Relaxed structures from a DFT study of the etch step (*O)SiF3 + H2O(g) → *OH + SiF3(OH)(g) (H2O breaking the last Si-O back bond; once the site has reacted with 1 HF) on α-quartz SiO2(0001) with 9.7 geminal silanols per nm²

They can include metastable forms and reference structures, such as a clean host or a free molecule. Learned potentials proposed many of the starting structures, and made any amorphous part.

A slab (F2H26O82Si35), relaxed in r2SCAN+rVV10 with the first 56 atoms held:
145
Lattice="12.8783 0 0 -6.4392 11.153 0 0 0 22.5" pbc="T T F"
O 4.898 0.035 6
H 0.004 0.703 6.009
O 0.299 1.628 6
H 8.283 2.296 6.009
O 8.578 3.221 6
H 3.683 3.89 6.009
O 3.978 4.815 6
H -0.916 5.483 6.009
O -0.621 6.408 6
H 7.363 7.076 6.009
O 7.658 8.001 6
H 2.764 8.669 6.009
O 3.058 9.595 6
H -1.836 10.263 6.009
H 6.634 0.006 6.192
H 2.035 1.599 6.192
H 10.314 3.192 6.192
H 5.714 4.786 6.192
H 1.115 6.379 6.192
H -3.484 7.972 6.192
H 4.794 9.565 6.192
O 7.541 0.274 6.441
O 2.942 1.867 6.441
O -1.658 3.46 6.441
O 6.621 5.053 6.441
O 2.022 6.647 6.441
O -2.578 8.24 6.441
O 5.701 9.833 6.441
Si 4.106 0.968 7.098
Si -0.493 2.562 7.098
Si 7.786 4.155 7.098
Si 3.187 5.748 7.098
Si -1.413 7.341 7.098
Si 6.866 8.935 7.098
Si 2.267 10.528 7.098
O 9.677 0.513 7.697
O 5.077 2.107 7.697
O 0.478 3.7 7.697
O 8.757 5.293 7.697
O 4.157 6.887 7.697
O -0.442 8.48 7.697
O -5.042 10.073 7.697
O -0.869 1.538 8.291
O 7.41 3.131 8.291
O 2.81 4.724 8.291
O -1.789 6.317 8.291
O 6.49 7.911 8.291
O 1.891 9.504 8.291
O -2.709 11.097 8.291
Si 10.744 0.739 8.89
Si 6.144 2.333 8.89
Si 1.545 3.926 8.89
Si -3.054 5.519 8.89
Si 5.225 7.113 8.89
Si 0.625 8.706 8.89
Si -3.974 10.299 8.89
O 6.637 0.912 9.468
O 2.03 2.512 9.495
O 10.297 4.104 9.494
O 5.7 5.692 9.481
O 1.084 7.287 9.498
O -3.5 8.882 9.487
O 4.788 10.473 9.478
O 10.053 1.572 10.087
O 5.473 3.162 10.101
O 0.855 4.762 10.09
O 9.144 6.366 10.094
O 4.541 7.947 10.092
O -0.06 9.54 10.089
O -4.65 11.133 10.096
Si 1.734 1.474 10.697
Si 10.012 3.063 10.7
Si 5.431 4.661 10.696
Si 0.812 6.25 10.708
Si -3.77 7.858 10.708
Si 4.494 9.444 10.688
Si -0.098 11.037 10.676
O 4.872 0.117 11.304
O 0.271 1.675 11.339
O 3.033 9.673 11.335
O 8.555 3.28 11.359
O 3.97 4.859 11.354
O -0.63 6.459 11.409
O 7.671 8.104 11.405
O 7.447 0.107 11.831
O -1.732 3.277 11.829
O 6.567 4.907 11.819
O 1.961 6.476 11.823
O -2.624 8.102 11.825
O 5.618 9.674 11.825
O 2.854 1.689 11.852
Si 4.184 1.011 12.454
Si -0.435 2.582 12.481
Si 7.866 4.22 12.483
Si 3.264 5.789 12.473
Si -1.35 7.396 12.517
Si 6.904 8.999 12.514
Si 2.334 10.599 12.464
O 9.806 0.572 12.963
O 5.232 2.095 13.008
O 0.641 3.678 12.975
O 8.949 5.299 12.991
O 4.326 6.88 12.987
O -0.287 8.498 13.035
O -4.963 10.149 13.06
O 3.781 0.081 13.727
O -0.843 1.702 13.77
O 7.406 3.37 13.778
O 2.819 4.928 13.77
O -1.828 6.595 13.831
O 6.472 8.135 13.799
O 1.927 9.726 13.764
Si -3.93 10.416 14.246
Si 10.757 0.831 14.262
Si 6.176 2.454 14.28
Si 1.549 4.059 14.257
Si -3 5.571 14.306
Si 5.242 7.209 14.291
Si 0.703 8.812 14.278
O -2.102 4.312 14.816
O 1.427 7.532 14.947
F -3.383 9.094 14.905
O 4.957 10.671 14.912
O 6.938 1.208 14.971
O 2.284 2.8 14.984
O 6.003 5.947 14.951
H 10.362 3.481 15.128
H 0.999 6.67 15.137
H 4.518 9.837 15.15
H 6.544 0.344 15.193
H -0.34 4.758 15.203
H 5.589 5.096 15.187
H 8.94 1.61 15.31
O 9.898 1.77 15.295
H 4.3 3.147 15.292
O 5.255 3.326 15.315
O 0.621 4.949 15.263
H 8.002 6.197 15.349
H 3.347 7.831 15.296
O 4.297 8.04 15.331
F 1.81 0.069 15.41
H 1.78 2.077 15.37
O -0.128 9.722 15.364
O 8.959 6.149 15.492
H -1.011 9.414 15.596

A slab (F3H27O82Si35), relaxed in r2SCAN+rVV10 with the first 56 atoms held:
147
Lattice="12.8783 0 0 -6.4392 11.153 0 0 0 22.5" pbc="T T F"
O 4.898 0.035 6
H 0.004 0.703 6.009
O 0.299 1.628 6
H 8.283 2.296 6.009
O 8.578 3.221 6
H 3.683 3.89 6.009
O 3.978 4.815 6
H -0.916 5.483 6.009
O -0.621 6.408 6
H 7.363 7.076 6.009
O 7.658 8.001 6
H 2.764 8.669 6.009
O 3.058 9.595 6
H -1.836 10.263 6.009
H 6.634 0.006 6.192
H 2.035 1.599 6.192
H 10.314 3.192 6.192
H 5.714 4.786 6.192
H 1.115 6.379 6.192
H -3.484 7.972 6.192
H 4.794 9.565 6.192
O 7.541 0.274 6.441
O 2.942 1.867 6.441
O -1.658 3.46 6.441
O 6.621 5.053 6.441
O 2.022 6.647 6.441
O -2.578 8.24 6.441
O 5.701 9.833 6.441
Si 4.106 0.968 7.098
Si -0.493 2.562 7.098
Si 7.786 4.155 7.098
Si 3.187 5.748 7.098
Si -1.413 7.341 7.098
Si 6.866 8.935 7.098
Si 2.267 10.528 7.098
O 9.677 0.513 7.697
O 5.077 2.107 7.697
O 0.478 3.7 7.697
O 8.757 5.293 7.697
O 4.157 6.887 7.697
O -0.442 8.48 7.697
O -5.042 10.073 7.697
O -0.869 1.538 8.291
O 7.41 3.131 8.291
O 2.81 4.724 8.291
O -1.789 6.317 8.291
O 6.49 7.911 8.291
O 1.891 9.504 8.291
O -2.709 11.097 8.291
Si 10.744 0.739 8.89
Si 6.144 2.333 8.89
Si 1.545 3.926 8.89
Si -3.054 5.519 8.89
Si 5.225 7.113 8.89
Si 0.625 8.706 8.89
Si -3.974 10.299 8.89
O 6.627 0.912 9.48
O 2.049 2.523 9.513
O 10.297 4.107 9.5
O 5.704 5.695 9.48
O 1.085 7.29 9.506
O -3.484 8.888 9.484
O 4.797 10.469 9.463
O 10.05 1.57 10.085
O 5.479 3.163 10.102
O 0.856 4.765 10.09
O 9.141 6.385 10.093
O 4.502 7.933 10.072
O -0.067 9.538 10.087
O -4.655 11.139 10.086
Si 1.741 1.471 10.703
Si 9.999 3.061 10.696
Si 5.435 4.663 10.693
Si 0.831 6.251 10.718
Si -3.739 7.88 10.721
Si 4.444 9.432 10.65
Si -0.127 11.032 10.681
O 2.964 9.7 11.231
O 4.837 0.101 11.297
O 0.262 1.693 11.308
O 8.537 3.278 11.341
O 3.975 4.846 11.355
O -0.589 6.457 11.456
O 7.739 8.216 11.46
O -1.757 3.268 11.841
O 6.57 4.925 11.812
O 1.988 6.472 11.826
O -2.565 8.1 11.807
O 5.516 9.612 11.832
O 7.396 0.094 11.862
O 2.83 1.654 11.894
Si 2.314 10.581 12.42
Si 4.152 0.948 12.485
Si -0.446 2.578 12.46
Si 7.859 4.218 12.473
Si 3.275 5.766 12.484
Si 6.861 9.057 12.524
Si -1.33 7.391 12.553
O 9.791 0.554 12.917
O 0.618 3.667 12.985
O 8.954 5.278 12.992
O 4.337 6.845 13.013
O -5.202 10.382 13.046
O 5.2 2.029 13.057
O -0.298 8.497 13.129
H -5.814 11.044 13.405
O -0.823 1.621 13.714
O 7.385 3.355 13.749
O 1.998 9.65 13.701
O -2.638 11.12 13.727
O 2.821 4.88 13.763
O -1.835 6.57 13.843
O 6.475 8.142 13.789
Si 10.741 0.794 14.216
Si 6.184 2.425 14.287
Si 1.544 4.03 14.259
Si -2.99 5.528 14.307
Si 5.27 7.2 14.296
Si 0.778 8.788 14.304
F -3.712 8.827 14.534
O -2.072 4.266 14.784
Si -3.454 10.34 14.839
O 4.956 10.633 14.849
O 1.485 7.485 14.948
O 7 1.216 14.981
O 2.255 2.75 14.978
O 6.044 5.945 14.957
H 10.389 3.445 15.114
H 1.042 6.633 15.145
H 4.532 9.795 15.11
H 6.678 0.319 15.205
H -0.33 4.742 15.21
H 5.634 5.093 15.194
H 8.939 1.601 15.264
O 9.904 1.736 15.257
H 4.326 3.137 15.314
O 5.281 3.305 15.332
O 0.632 4.922 15.276
H 3.38 7.799 15.323
O 4.327 8.026 15.346
H 1.723 2.079 15.417
H 8.025 6.157 15.368
O 0.109 9.764 15.431
O 8.973 6.037 15.527
F -4.673 11.123 15.465
H -0.744 9.565 15.834
F -2.472 10.254 16.094

A slab (F3H27O82Si35), relaxed in r2SCAN+rVV10 with the first 56 atoms held:
147
Lattice="12.8783 0 0 -6.4392 11.153 0 0 0 22.5" pbc="T T F"
O 4.898 0.035 6
H 0.004 0.703 6.009
O 0.299 1.628 6
H 8.283 2.296 6.009
O 8.578 3.221 6
H 3.683 3.89 6.009
O 3.978 4.815 6
H -0.916 5.483 6.009
O -0.621 6.408 6
H 7.363 7.076 6.009
O 7.658 8.001 6
H 2.764 8.669 6.009
O 3.058 9.595 6
H -1.836 10.263 6.009
H 6.634 0.006 6.192
H 2.035 1.599 6.192
H 10.314 3.192 6.192
H 5.714 4.786 6.192
H 1.115 6.379 6.192
H -3.484 7.972 6.192
H 4.794 9.565 6.192
O 7.541 0.274 6.441
O 2.942 1.867 6.441
O -1.658 3.46 6.441
O 6.621 5.053 6.441
O 2.022 6.647 6.441
O -2.578 8.24 6.441
O 5.701 9.833 6.441
Si 4.106 0.968 7.098
Si -0.493 2.562 7.098
Si 7.786 4.155 7.098
Si 3.187 5.748 7.098
Si -1.413 7.341 7.098
Si 6.866 8.935 7.098
Si 2.267 10.528 7.098
O 9.677 0.513 7.697
O 5.077 2.107 7.697
O 0.478 3.7 7.697
O 8.757 5.293 7.697
O 4.157 6.887 7.697
O -0.442 8.48 7.697
O -5.042 10.073 7.697
O -0.869 1.538 8.291
O 7.41 3.131 8.291
O 2.81 4.724 8.291
O -1.789 6.317 8.291
O 6.49 7.911 8.291
O 1.891 9.504 8.291
O -2.709 11.097 8.291
Si 10.744 0.739 8.89
Si 6.144 2.333 8.89
Si 1.545 3.926 8.89
Si -3.054 5.519 8.89
Si 5.225 7.113 8.89
Si 0.625 8.706 8.89
Si -3.974 10.299 8.89
O 6.711 0.92 9.424
O 2.028 2.52 9.525
O 10.278 4.108 9.511
O 5.68 5.685 9.483
O 1.071 7.284 9.498
O -3.469 8.889 9.476
O 4.797 10.485 9.506
O 10.036 1.573 10.077
O 5.462 3.147 10.103
O 0.82 4.755 10.071
O 9.152 6.386 10.098
O 4.553 7.954 10.096
O -0.062 9.546 10.081
O -4.659 11.125 10.099
Si -0.084 11.059 10.624
Si 1.716 1.464 10.714
Si 9.979 3.056 10.705
Si 5.39 4.649 10.69
Si 0.765 6.238 10.691
Si -3.755 7.883 10.704
Si 4.492 9.446 10.708
O 4.862 0.224 11.131
O 0.239 1.663 11.333
O 3.914 4.837 11.322
O 3.017 9.668 11.33
O 8.513 3.263 11.353
O -0.686 6.445 11.375
O 7.705 8.205 11.399
O 7.413 0.092 11.831
O -1.772 3.26 11.844
O 6.514 4.893 11.824
O 1.888 6.441 11.829
O -2.624 8.136 11.845
O 2.807 1.628 11.901
O 5.6 9.653 11.875
Si 4.18 0.944 12.404
Si -0.471 2.558 12.482
Si 7.807 4.188 12.484
Si 3.192 5.741 12.455
Si -1.37 7.363 12.517
Si 2.303 10.581 12.461
Si 6.858 8.925 12.568
O 9.773 0.556 12.96
O 0.598 3.652 12.989
O 8.89 5.264 12.995
O 4.222 6.844 12.98
O -0.307 8.454 13.049
O 5.148 2.05 13.053
H -2.586 10.071 13.158
O -5.112 9.97 13.443
O -2.48 10.952 13.54
O 6.434 7.866 13.69
O -0.879 1.679 13.772
O 7.336 3.335 13.771
O 2.776 4.883 13.757
O -1.875 6.555 13.812
O 1.901 9.7 13.757
Si 10.726 0.802 14.259
Si 6.13 2.396 14.297
Si 1.51 4.028 14.271
Si -3.066 5.561 14.305
Si 5.156 7.088 14.283
Si 0.673 8.801 14.293
O -2.196 4.303 14.858
O 4.953 10.638 14.88
O 6.94 1.161 14.955
O 2.26 2.795 15.012
O 5.852 5.815 14.978
O 1.407 7.539 14.984
Si -4.73 9.913 15.005
H 10.275 3.463 15.149
H 4.534 9.797 15.142
H 6.559 0.291 15.185
H -0.368 4.753 15.229
H 5.445 4.964 15.231
H 0.98 6.681 15.183
F -3.347 9.185 15.231
H 8.903 1.549 15.31
O 9.862 1.715 15.308
H 1.798 2.01 15.323
H 4.252 3.046 15.323
O 0.591 4.942 15.266
H 3.328 7.844 15.294
O 4.287 8.017 15.308
O 5.208 3.219 15.37
H 7.931 6.161 15.354
O 8.892 6.237 15.442
H -1.141 9.594 15.358
O -0.184 9.71 15.357
F 1.825 0.217 15.591
F 7.147 9.165 15.944

A slab (F3H27O82Si35), relaxed in r2SCAN+rVV10 with the first 56 atoms held:
147
Lattice="12.8783 0 0 -6.4392 11.153 0 0 0 22.5" pbc="T T F"
O 4.898 0.035 6
H 0.004 0.703 6.009
O 0.299 1.628 6
H 8.283 2.296 6.009
O 8.578 3.221 6
H 3.683 3.89 6.009
O 3.978 4.815 6
H -0.916 5.483 6.009
O -0.621 6.408 6
H 7.363 7.076 6.009
O 7.658 8.001 6
H 2.764 8.669 6.009
O 3.058 9.595 6
H -1.836 10.263 6.009
H 6.634 0.006 6.192
H 2.035 1.599 6.192
H 10.314 3.192 6.192
H 5.714 4.786 6.192
H 1.115 6.379 6.192
H -3.484 7.972 6.192
H 4.794 9.565 6.192
O 7.541 0.274 6.441
O 2.942 1.867 6.441
O -1.658 3.46 6.441
O 6.621 5.053 6.441
O 2.022 6.647 6.441
O -2.578 8.24 6.441
O 5.701 9.833 6.441
Si 4.106 0.968 7.098
Si -0.493 2.562 7.098
Si 7.786 4.155 7.098
Si 3.187 5.748 7.098
Si -1.413 7.341 7.098
Si 6.866 8.935 7.098
Si 2.267 10.528 7.098
O 9.677 0.513 7.697
O 5.077 2.107 7.697
O 0.478 3.7 7.697
O 8.757 5.293 7.697
O 4.157 6.887 7.697
O -0.442 8.48 7.697
O -5.042 10.073 7.697
O -0.869 1.538 8.291
O 7.41 3.131 8.291
O 2.81 4.724 8.291
O -1.789 6.317 8.291
O 6.49 7.911 8.291
O 1.891 9.504 8.291
O -2.709 11.097 8.291
Si 10.744 0.739 8.89
Si 6.144 2.333 8.89
Si 1.545 3.926 8.89
Si -3.054 5.519 8.89
Si 5.225 7.113 8.89
Si 0.625 8.706 8.89
Si -3.974 10.299 8.89
O 6.661 0.916 9.456
O 2.033 2.52 9.523
O 10.288 4.108 9.505
O 5.685 5.686 9.477
O 1.07 7.28 9.492
O -3.474 8.881 9.457
O 4.792 10.485 9.508
O 10.039 1.577 10.079
O 5.462 3.159 10.094
O 0.828 4.752 10.076
O 9.138 6.381 10.088
O 4.559 7.953 10.1
O -0.057 9.541 10.086
O -4.643 11.128 10.105
Si 1.739 1.466 10.718
Si 9.998 3.061 10.704
Si 5.408 4.657 10.691
Si 0.774 6.237 10.689
Si -3.751 7.88 10.691
Si 4.508 9.445 10.713
Si -0.089 11.043 10.66
O 4.877 0.138 11.263
O 0.265 1.659 11.345
O 3.939 4.85 11.339
O 8.541 3.282 11.371
O -0.672 6.429 11.382
O 7.712 8.204 11.391
O 3.04 9.657 11.355
O 7.448 0.097 11.826
O -1.743 3.264 11.832
O 6.545 4.918 11.809
O 1.905 6.454 11.818
O -2.608 8.118 11.806
O 2.838 1.653 11.897
O 5.622 9.669 11.87
Si 4.214 1.02 12.443
Si -0.445 2.568 12.481
Si 7.846 4.24 12.478
Si 3.209 5.766 12.454
Si -1.355 7.387 12.494
Si 2.327 10.586 12.471
Si 6.885 8.944 12.56
O 5.264 2.165 12.903
O 9.801 0.554 12.975
O 0.628 3.664 12.978
O 8.932 5.325 12.97
O 4.227 6.881 12.979
O -0.259 8.468 12.986
O -5.083 9.996 13.42
O 3.896 0.107 13.749
O 6.448 7.892 13.686
O -0.858 1.705 13.778
O 7.382 3.425 13.797
O 2.785 4.926 13.767
O -1.839 6.614 13.824
O 1.897 9.723 13.775
H -1.884 10.605 14.011
Si 6.148 2.477 14.231
Si 10.745 0.834 14.272
Si 1.526 4.052 14.264
Si -3.038 5.618 14.291
Si 5.165 7.129 14.279
Si 0.667 8.81 14.268
O -2.177 4.353 14.844
O 6.937 1.22 14.886
O 4.964 10.689 14.936
O 2.286 2.83 15.011
O 5.835 5.854 14.994
O 1.332 7.566 15.043
Si -4.685 9.964 14.975
H 10.291 3.509 15.124
H 0.944 6.668 15.149
H 6.515 0.404 15.201
H 4.22 3.056 15.235
H -0.368 4.767 15.203
O 0.591 4.964 15.247
H 5.417 5.001 15.213
F -3.28 9.293 15.239
H 4.553 9.834 15.16
H 8.909 1.622 15.272
O 9.869 1.776 15.289
H 1.861 2.001 15.258
O 5.175 3.247 15.293
H 7.957 6.219 15.347
H 3.344 7.889 15.308
O 4.298 8.073 15.297
O -0.252 9.763 15.259
O 8.918 6.297 15.426
F 1.762 0.266 15.584
H -0.901 9.327 15.821
F 7.218 9.165 15.905

A slab (F3H27O82Si35), relaxed in r2SCAN+rVV10 with the first 56 atoms held:
147
Lattice="12.8783 0 0 -6.4392 11.153 0 0 0 25" pbc="T T F"
O 4.898 0.035 6
H 0.004 0.703 6.009
O 0.299 1.628 6
H 8.283 2.296 6.009
O 8.578 3.221 6
H 3.683 3.89 6.009
O 3.978 4.815 6
H -0.916 5.483 6.009
O -0.621 6.408 6
H 7.363 7.076 6.009
O 7.658 8.001 6
H 2.764 8.669 6.009
O 3.058 9.595 6
H -1.836 10.263 6.009
H 6.634 0.006 6.192
H 2.035 1.599 6.192
H 10.314 3.192 6.192
H 5.714 4.786 6.192
H 1.115 6.379 6.192
H -3.484 7.972 6.192
H 4.794 9.565 6.192
O 7.541 0.274 6.441
O 2.942 1.867 6.441
O -1.658 3.46 6.441
O 6.621 5.053 6.441
O 2.022 6.647 6.441
O -2.578 8.24 6.441
O 5.701 9.833 6.441
Si 4.106 0.968 7.098
Si -0.493 2.562 7.098
Si 7.786 4.155 7.098
Si 3.187 5.748 7.098
Si -1.413 7.341 7.098
Si 6.866 8.935 7.098
Si 2.267 10.528 7.098
O 9.677 0.513 7.697
O 5.077 2.107 7.697
O 0.478 3.7 7.697
O 8.757 5.293 7.697
O 4.157 6.887 7.697
O -0.442 8.48 7.697
O -5.042 10.073 7.697
O -0.869 1.538 8.291
O 7.41 3.131 8.291
O 2.81 4.724 8.291
O -1.789 6.317 8.291
O 6.49 7.911 8.291
O 1.891 9.504 8.291
O -2.709 11.097 8.291
Si 10.744 0.739 8.89
Si 6.144 2.333 8.89
Si 1.545 3.926 8.89
Si -3.054 5.519 8.89
Si 5.225 7.113 8.89
Si 0.625 8.706 8.89
Si -3.974 10.299 8.89
O 6.626 0.912 9.481
O 2.049 2.524 9.514
O 10.297 4.107 9.499
O 5.705 5.695 9.48
O 1.086 7.29 9.506
O -3.482 8.889 9.484
O 4.798 10.469 9.463
O 10.05 1.57 10.085
O 5.479 3.164 10.102
O 0.856 4.766 10.09
O 9.141 6.385 10.093
O 4.5 7.933 10.071
O -0.067 9.538 10.088
O -4.655 11.139 10.086
Si 4.443 9.432 10.65
Si 1.741 1.471 10.703
Si 9.999 3.061 10.696
Si 5.435 4.663 10.693
Si 0.831 6.252 10.718
Si -3.739 7.88 10.721
Si -0.128 11.032 10.681
O 2.962 9.7 11.229
O 4.837 0.099 11.301
O 0.261 1.693 11.308
O 8.538 3.278 11.342
O 3.975 4.846 11.355
O -0.589 6.459 11.455
O 7.737 8.215 11.457
O -1.757 3.269 11.841
O 6.57 4.925 11.812
O 1.989 6.473 11.826
O -2.568 8.099 11.81
O 5.512 9.608 11.834
O 7.396 0.095 11.862
O 2.83 1.653 11.895
Si 2.314 10.582 12.419
Si 4.154 0.951 12.486
Si -0.446 2.579 12.46
Si 7.86 4.219 12.474
Si 3.276 5.767 12.483
Si 6.861 9.058 12.522
Si -1.33 7.392 12.553
O 9.792 0.554 12.915
O 0.619 3.668 12.984
O 8.954 5.28 12.992
O 4.339 6.846 13.013
O -5.201 10.382 13.038
O 5.202 2.036 13.05
O -0.298 8.498 13.129
H -5.81 11.038 13.412
O -0.824 1.625 13.716
O 2 9.649 13.7
O -2.631 11.131 13.736
O 7.387 3.358 13.751
O 2.822 4.881 13.763
O -1.833 6.57 13.844
O 6.478 8.143 13.789
Si 10.74 0.795 14.215
Si 6.184 2.427 14.284
Si 1.545 4.031 14.258
Si -2.99 5.529 14.307
Si 5.273 7.201 14.295
Si 0.78 8.786 14.303
F -3.691 8.842 14.56
O -2.074 4.267 14.785
O 4.958 10.635 14.849
O 1.486 7.482 14.946
Si -3.435 10.356 14.86
O 6.998 1.215 14.975
O 2.256 2.751 14.978
O 6.047 5.945 14.955
H 10.386 3.445 15.113
H 1.043 6.63 15.141
H 4.534 9.797 15.109
H 6.673 0.321 15.203
H -0.33 4.743 15.209
H 5.635 5.095 15.195
H 8.936 1.599 15.26
O 9.901 1.734 15.256
H 4.326 3.137 15.311
O 5.28 3.303 15.332
O 0.633 4.922 15.275
H 3.383 7.798 15.321
O 4.329 8.025 15.346
H 1.723 2.082 15.418
H 8.024 6.159 15.367
O 0.115 9.762 15.433
O 8.973 6.041 15.526
F -4.668 11.131 15.467
H -0.721 9.548 15.861
F -2.458 10.29 16.117

A slab (F3H29O83Si35), relaxed in r2SCAN+rVV10 with the first 56 atoms held:
150
Lattice="12.8783 0 0 -6.4392 11.153 0 0 0 25" pbc="T T F"
O 4.898 0.035 6
H 0.004 0.703 6.009
O 0.299 1.628 6
H 8.283 2.296 6.009
O 8.578 3.221 6
H 3.683 3.89 6.009
O 3.978 4.815 6
H -0.916 5.483 6.009
O -0.621 6.408 6
H 7.363 7.076 6.009
O 7.658 8.001 6
H 2.764 8.669 6.009
O 3.058 9.595 6
H -1.836 10.263 6.009
H 6.634 0.006 6.192
H 2.035 1.599 6.192
H 10.314 3.192 6.192
H 5.714 4.786 6.192
H 1.115 6.379 6.192
H -3.484 7.972 6.192
H 4.794 9.565 6.192
O 7.541 0.274 6.441
O 2.942 1.867 6.441
O -1.658 3.46 6.441
O 6.621 5.053 6.441
O 2.022 6.647 6.441
O -2.578 8.24 6.441
O 5.701 9.833 6.441
Si 4.106 0.968 7.098
Si -0.493 2.562 7.098
Si 7.786 4.155 7.098
Si 3.187 5.748 7.098
Si -1.413 7.341 7.098
Si 6.866 8.935 7.098
Si 2.267 10.528 7.098
O 9.677 0.513 7.697
O 5.077 2.107 7.697
O 0.478 3.7 7.697
O 8.757 5.293 7.697
O 4.157 6.887 7.697
O -0.442 8.48 7.697
O -5.042 10.073 7.697
O -0.869 1.538 8.291
O 7.41 3.131 8.291
O 2.81 4.724 8.291
O -1.789 6.317 8.291
O 6.49 7.911 8.291
O 1.891 9.504 8.291
O -2.709 11.097 8.291
Si 10.744 0.739 8.89
Si 6.144 2.333 8.89
Si 1.545 3.926 8.89
Si -3.054 5.519 8.89
Si 5.225 7.113 8.89
Si 0.625 8.706 8.89
Si -3.974 10.299 8.89
O 6.57 0.912 9.522
O 2.007 2.505 9.493
O 10.29 4.099 9.488
O 5.694 5.694 9.478
O 1.092 7.276 9.464
O -3.493 8.874 9.453
O 4.799 10.473 9.472
O 10.069 1.57 10.097
O 5.473 3.179 10.09
O 0.885 4.758 10.105
O 9.138 6.362 10.088
O 4.546 7.943 10.094
O -0.033 9.536 10.107
O -4.634 11.131 10.109
Si 1.814 1.475 10.713
Si 10.048 3.064 10.705
Si 5.457 4.666 10.7
Si 0.864 6.26 10.698
Si -3.704 7.859 10.69
Si 4.512 9.441 10.68
Si -0.099 11.02 10.741
O 3.064 9.672 11.341
O 8.622 3.266 11.429
O 4.025 4.864 11.421
O -0.544 6.45 11.445
O 7.77 8.134 11.439
O 0.391 1.622 11.489
O -1.531 11.149 11.48
O -2.499 8.083 11.72
O 7.513 0.125 11.829
O 2.977 1.702 11.802
O -1.637 3.289 11.773
O 6.629 4.93 11.776
O 2.044 6.525 11.769
O 5.651 9.662 11.806
Si -0.373 2.633 12.506
Si 7.9 4.25 12.495
Si 3.307 5.843 12.484
Si -1.273 7.424 12.518
Si 6.947 9.012 12.502
Si 2.387 10.607 12.472
Si 4.201 0.968 12.576
H -5.373 11.123 12.892
O 9.911 0.542 12.97
O 5.324 2.05 13.011
O 0.688 3.738 13.005
O 8.971 5.346 12.986
O 4.359 6.938 13.007
O -0.203 8.508 13.054
O -5.011 10.248 13.085
O -0.841 1.827 13.825
O 7.388 3.472 13.813
O 2.813 5.058 13.81
O -1.761 6.579 13.801
O 6.535 8.119 13.767
O 1.991 9.754 13.782
O 3.635 0.294 13.906
F -2.843 9.041 14.157
Si 10.775 0.914 14.294
Si 6.184 2.503 14.309
Si 1.563 4.17 14.292
Si -3.027 5.711 14.307
Si 5.26 7.297 14.301
Si 0.732 8.891 14.318
Si -3.575 10.315 14.87
O 6.996 1.316 15.049
O 2.256 2.888 15.045
O -2.3 4.443 15.008
O 1.449 7.636 15.049
O 5.108 10.842 15.014
O 5.849 5.973 15.053
H 6.656 0.412 15.224
H 1.811 1.418 15.227
H 3.227 2.963 15.171
H 10.161 3.583 15.202
H 6.803 6.016 15.246
H 1.012 6.783 15.236
H 4.716 9.97 15.219
H 8.867 1.617 15.264
O 9.828 1.804 15.277
O 5.147 3.293 15.293
H 5.285 4.259 15.337
H -0.349 4.832 15.269
O 0.609 5.021 15.297
H -4.101 7.438 15.326
H 3.404 8.026 15.314
O 4.358 8.222 15.295
O -0.048 9.882 15.346
O 1.659 0.435 15.388
O 8.867 6.471 15.354
H 0.722 0.175 15.453
F -4.673 9.284 15.536
H -0.965 9.759 15.636
F -2.603 10.456 16.162
